Relaxed structures from a DFT study of the Σ3 (111)[1-10] symmetric tilt grain boundary in fcc Cu

They can include metastable forms and reference structures, such as a clean host or a free molecule. Learned potentials proposed many of the starting structures, and made any amorphous part.

One form of the boundary (Cu12), relaxed in r2SCAN:
{"group": "P6_3/mmc", "cell": {"a": 2.528, "c": 24.772}, "sites": [["Cu", "2a", 0, 0, 0], ["Cu", "2b", 0, 0, 0.25], ["Cu", "4f", "1/3", "2/3", 0.1665], ["Cu", "4f", "1/3", "2/3", 0.5833]]}

The boundary's supercell (Cu144), relaxed in r2SCAN:
144
Lattice="7.5851 -4.3793 0 7.5851 4.3793 0 0 0 24.7719" pbc="T T T"
Cu 6.321 -2.919 1.042
Cu 8.849 -2.919 1.043
Cu 2.528 -0.729 1.043
Cu 5.057 -0.73 1.043
Cu 7.585 -0.73 1.043
Cu 10.113 -0.73 1.043
Cu 12.641 -0.73 1.043
Cu 3.792 1.46 1.043
Cu 6.321 1.459 1.043
Cu 8.849 1.46 1.043
Cu 11.377 1.46 1.043
Cu 7.585 3.65 1.044
Cu 7.585 -3.649 3.105
Cu 3.791 -1.459 3.106
Cu 6.321 -1.46 3.105
Cu 8.849 -1.46 3.104
Cu 11.377 -1.46 3.106
Cu 2.528 0.73 3.106
Cu 5.056 0.729 3.105
Cu 7.584 0.73 3.105
Cu 10.113 0.729 3.105
Cu 12.641 0.73 3.105
Cu 6.32 2.919 3.106
Cu 8.849 2.92 3.106
Cu 5.056 -2.19 5.173
Cu 7.584 -2.19 5.172
Cu 10.113 -2.19 5.172
Cu 1.264 -0.001 5.172
Cu 3.792 0 5.172
Cu 6.32 0 5.172
Cu 8.849 0 5.172
Cu 11.377 0 5.173
Cu 13.905 0 5.173
Cu 5.056 2.189 5.173
Cu 7.584 2.19 5.172
Cu 10.113 2.19 5.172
Cu 7.585 -3.65 7.239
Cu 3.792 -1.46 7.239
Cu 6.32 -1.46 7.239
Cu 8.849 -1.46 7.24
Cu 11.378 -1.46 7.239
Cu 2.529 0.73 7.24
Cu 5.056 0.73 7.24
Cu 7.585 0.73 7.239
Cu 10.114 0.73 7.239
Cu 12.642 0.73 7.24
Cu 6.32 2.919 7.239
Cu 8.849 2.92 7.239
Cu 6.32 -2.919 9.302
Cu 8.849 -2.92 9.302
Cu 2.529 -0.73 9.302
Cu 5.056 -0.73 9.302
Cu 7.585 -0.73 9.302
Cu 10.114 -0.73 9.302
Cu 12.642 -0.73 9.302
Cu 3.793 1.46 9.302
Cu 6.321 1.46 9.301
Cu 8.85 1.46 9.302
Cu 11.378 1.46 9.302
Cu 7.585 3.65 9.302
Cu 5.057 -2.19 11.365
Cu 7.585 -2.189 11.366
Cu 10.113 -2.189 11.366
Cu 1.264 0 11.365
Cu 3.792 0 11.365
Cu 6.321 0 11.365
Cu 8.849 0 11.366
Cu 11.378 0 11.365
Cu 13.906 0.001 11.365
Cu 5.057 2.19 11.365
Cu 7.585 2.19 11.365
Cu 10.114 2.19 11.365
Cu 7.585 -3.65 13.429
Cu 3.793 -1.46 13.429
Cu 6.321 -1.46 13.429
Cu 8.849 -1.459 13.429
Cu 11.378 -1.46 13.429
Cu 2.529 0.73 13.429
Cu 5.057 0.73 13.429
Cu 7.585 0.73 13.429
Cu 10.114 0.73 13.429
Cu 12.642 0.729 13.429
Cu 6.321 2.919 13.429
Cu 8.849 2.919 13.428
Cu 6.321 -2.92 15.492
Cu 8.85 -2.919 15.492
Cu 2.529 -0.73 15.491
Cu 5.058 -0.729 15.491
Cu 7.586 -0.73 15.491
Cu 10.114 -0.729 15.491
Cu 12.643 -0.73 15.492
Cu 3.793 1.46 15.491
Cu 6.321 1.46 15.49
Cu 8.849 1.46 15.491
Cu 11.379 1.459 15.492
Cu 7.585 3.649 15.491
Cu 5.057 -2.19 17.558
Cu 7.586 -2.19 17.558
Cu 10.114 -2.189 17.559
Cu 1.265 0 17.559
Cu 3.793 0 17.559
Cu 6.321 0 17.558
Cu 8.85 0 17.558
Cu 11.379 0 17.558
Cu 13.906 0.001 17.558
Cu 5.057 2.19 17.558
Cu 7.586 2.19 17.558
Cu 10.115 2.19 17.559
Cu 6.321 -2.92 19.625
Cu 8.85 -2.919 19.625
Cu 2.529 -0.73 19.626
Cu 5.057 -0.73 19.625
Cu 7.586 -0.73 19.625
Cu 10.114 -0.73 19.626
Cu 12.641 -0.73 19.626
Cu 3.792 1.46 19.625
Cu 6.321 1.46 19.626
Cu 8.85 1.46 19.625
Cu 11.378 1.46 19.625
Cu 7.586 3.65 19.625
Cu 7.586 -3.65 21.688
Cu 3.792 -1.46 21.688
Cu 6.321 -1.46 21.688
Cu 8.849 -1.46 21.687
Cu 11.378 -1.46 21.688
Cu 2.528 0.73 21.688
Cu 5.057 0.73 21.688
Cu 7.585 0.73 21.688
Cu 10.114 0.73 21.688
Cu 12.642 0.73 21.688
Cu 6.321 2.92 21.688
Cu 8.85 2.919 21.688
Cu 5.057 -2.19 23.751
Cu 7.585 -2.19 23.751
Cu 10.114 -2.19 23.751
Cu 1.264 -0.001 23.751
Cu 3.793 0 23.751
Cu 6.321 0 23.752
Cu 8.85 0 23.751
Cu 11.378 0 23.751
Cu 13.906 0 23.751
Cu 5.057 2.189 23.752
Cu 7.585 2.189 23.752
Cu 10.114 2.19 23.751

The cleaved cell (Cu12), relaxed in r2SCAN:
12
Lattice="2.5284 0 0 1.2642 2.1896 0 0 0 37.7719" pbc="T T F"
Cu 2.529 2.189 7.568
Cu 2.529 0.73 9.607
Cu 1.265 1.459 11.665
Cu 2.529 2.189 13.724
Cu 2.529 0.73 15.791
Cu 1.265 1.459 17.849
Cu 2.529 2.189 19.919
Cu 1.265 1.459 21.982
Cu 2.529 0.73 24.048
Cu 2.529 2.189 26.107
Cu 1.265 1.459 28.165
Cu 2.529 0.73 30.204

The cleaved cell (Cu12), relaxed in r2SCAN:
12
Lattice="2.5284 0 0 1.2642 2.1896 0 0 0 37.7719" pbc="T T F"
Cu 1.37 1.399 7.557
Cu 2.634 0.669 9.603
Cu 1.37 1.399 11.665
Cu 2.634 2.128 13.724
Cu 2.634 0.669 15.791
Cu 1.37 1.399 17.849
Cu 2.634 2.128 19.918
Cu 1.37 1.399 21.982
Cu 2.634 0.669 24.047
Cu 2.634 2.128 26.106
Cu 1.37 1.399 28.168
Cu 2.634 2.128 30.215
